Relaxed surfaces of Ti2PdN (P63/mmc)

Miller indices refer to the conventional cell with roughly a = 3.0 Å, c = 13.4 Å. A slab's termination, or an adsorbate's site, needn't be the most stable one. Unless it was free, the lattice is the bulk crystal's, which may come from another functional.

A (0001) slab (2 N, 2 Pd and 4 Ti atoms), relaxed in r2SCAN with the first 4 atoms held:
8
Lattice="2.9652 0 0 -1.4826 2.5679 0 0 0 25.8559" pbc="T T F"
Ti 0 1.712 6.124
N 0 0 7.276
Ti 1.483 0.856 8.439
Pd 0 1.712 10.602
Ti 1.483 0.856 12.752
N 0 0 13.92
Ti 0 1.712 15.1
Pd 1.483 0.856 17.12

A (0001) slab with O added as an adsorbate (14 N, 1 O, 14 Pd and 28 Ti atoms), relaxed in r2SCAN with the first 28 atoms held:
57
Lattice="-1.4826 7.7038 0 -7.4129 2.5679 0 0 0 25.8559" pbc="T T F"
Pd -1.483 0.856 6.23
Pd -5.93 3.424 6.23
Pd -2.965 3.424 6.23
Pd -7.413 5.992 6.23
Pd -4.448 5.992 6.23
Pd -1.483 5.992 6.23
Pd -5.93 8.56 6.23
Ti -2.965 1.712 8.251
Ti -7.413 4.28 8.251
Ti -4.448 4.28 8.251
Ti -1.483 4.28 8.251
Ti -5.93 6.848 8.251
Ti -2.965 6.848 8.251
Ti -7.413 9.416 8.251
N 0 0 9.427
N -4.448 2.568 9.427
N -1.483 2.568 9.427
N -5.93 5.136 9.427
N -2.965 5.136 9.427
N -7.413 7.704 9.427
N -4.448 7.704 9.427
Ti -1.483 0.856 10.602
Ti -5.93 3.424 10.602
Ti -2.965 3.424 10.602
Ti -7.413 5.992 10.602
Ti -4.448 5.992 10.602
Ti -1.483 5.992 10.602
Ti -5.93 8.56 10.602
Pd -2.964 1.715 12.752
Pd -7.411 4.277 12.752
Pd -4.448 4.28 12.761
Pd -1.483 4.275 12.756
Pd -5.926 6.849 12.756
Pd -2.968 6.848 12.752
Pd -7.416 9.419 12.756
Ti -1.483 0.856 14.918
Ti -5.935 3.436 14.921
Ti -2.973 3.414 14.921
Ti -7.416 5.979 14.908
Ti -4.435 5.99 14.921
Ti -1.492 6.001 14.908
Ti -5.918 8.564 14.908
N -7.413 7.704 16.048
N 0 0.002 16.085
N -4.451 2.575 16.088
N -1.484 2.567 16.085
N -5.922 5.135 16.088
N -2.97 5.129 16.088
N -4.446 7.703 16.085
Ti -4.448 4.28 17.223
Ti -1.48 4.315 17.202
Ti -5.962 6.832 17.202
Ti -7.384 9.396 17.202
Ti -2.914 1.682 17.318
Ti -7.465 4.251 17.318
Ti -2.965 6.907 17.318
O -1.483 0.856 18.38

A (0001) slab with O added as an adsorbate (14 N, 1 O, 14 Pd and 28 Ti atoms), relaxed in r2SCAN with the first 28 atoms held:
57
Lattice="-1.4826 7.7038 0 -7.4129 2.5679 0 0 0 25.8559" pbc="T T F"
Pd -1.483 0.856 6.23
Pd -5.93 3.424 6.23
Pd -2.965 3.424 6.23
Pd -7.413 5.992 6.23
Pd -4.448 5.992 6.23
Pd -1.483 5.992 6.23
Pd -5.93 8.56 6.23
Ti -2.965 1.712 8.251
Ti -7.413 4.28 8.251
Ti -4.448 4.28 8.251
Ti -1.483 4.28 8.251
Ti -5.93 6.848 8.251
Ti -2.965 6.848 8.251
Ti -7.413 9.416 8.251
N 0 0 9.427
N -4.448 2.568 9.427
N -1.483 2.568 9.427
N -5.93 5.136 9.427
N -2.965 5.136 9.427
N -7.413 7.704 9.427
N -4.448 7.704 9.427
Ti -1.483 0.856 10.602
Ti -5.93 3.424 10.602
Ti -2.965 3.424 10.602
Ti -7.413 5.992 10.602
Ti -4.448 5.992 10.602
Ti -1.483 5.992 10.602
Ti -5.93 8.56 10.602
Pd -2.98 1.709 12.75
Pd -7.419 4.282 12.749
Pd -4.443 4.294 12.75
Pd -1.473 4.269 12.75
Pd -2.964 6.842 12.749
Pd -7.408 9.42 12.749
Pd -5.93 6.848 12.763
Ti -1.506 0.861 14.903
Ti -5.914 3.442 14.903
Ti -2.965 3.424 14.887
Ti -7.407 5.966 14.944
Ti -4.428 6.01 14.944
Ti -1.475 5.969 14.903
Ti -5.955 8.568 14.944
N 0 0 15.935
N -4.453 2.577 16.076
N -1.488 2.559 16.076
N -5.921 5.138 16.091
N -2.955 5.136 16.076
N -7.416 7.695 16.091
N -4.454 7.711 16.091
Ti -2.99 1.728 17.204
Ti -4.422 4.293 17.204
Ti -1.484 4.251 17.204
Ti -5.93 6.848 17.241
Ti -7.411 4.199 17.309
Ti -2.897 6.89 17.309
Ti -7.484 9.454 17.309
O 0 0 18.407
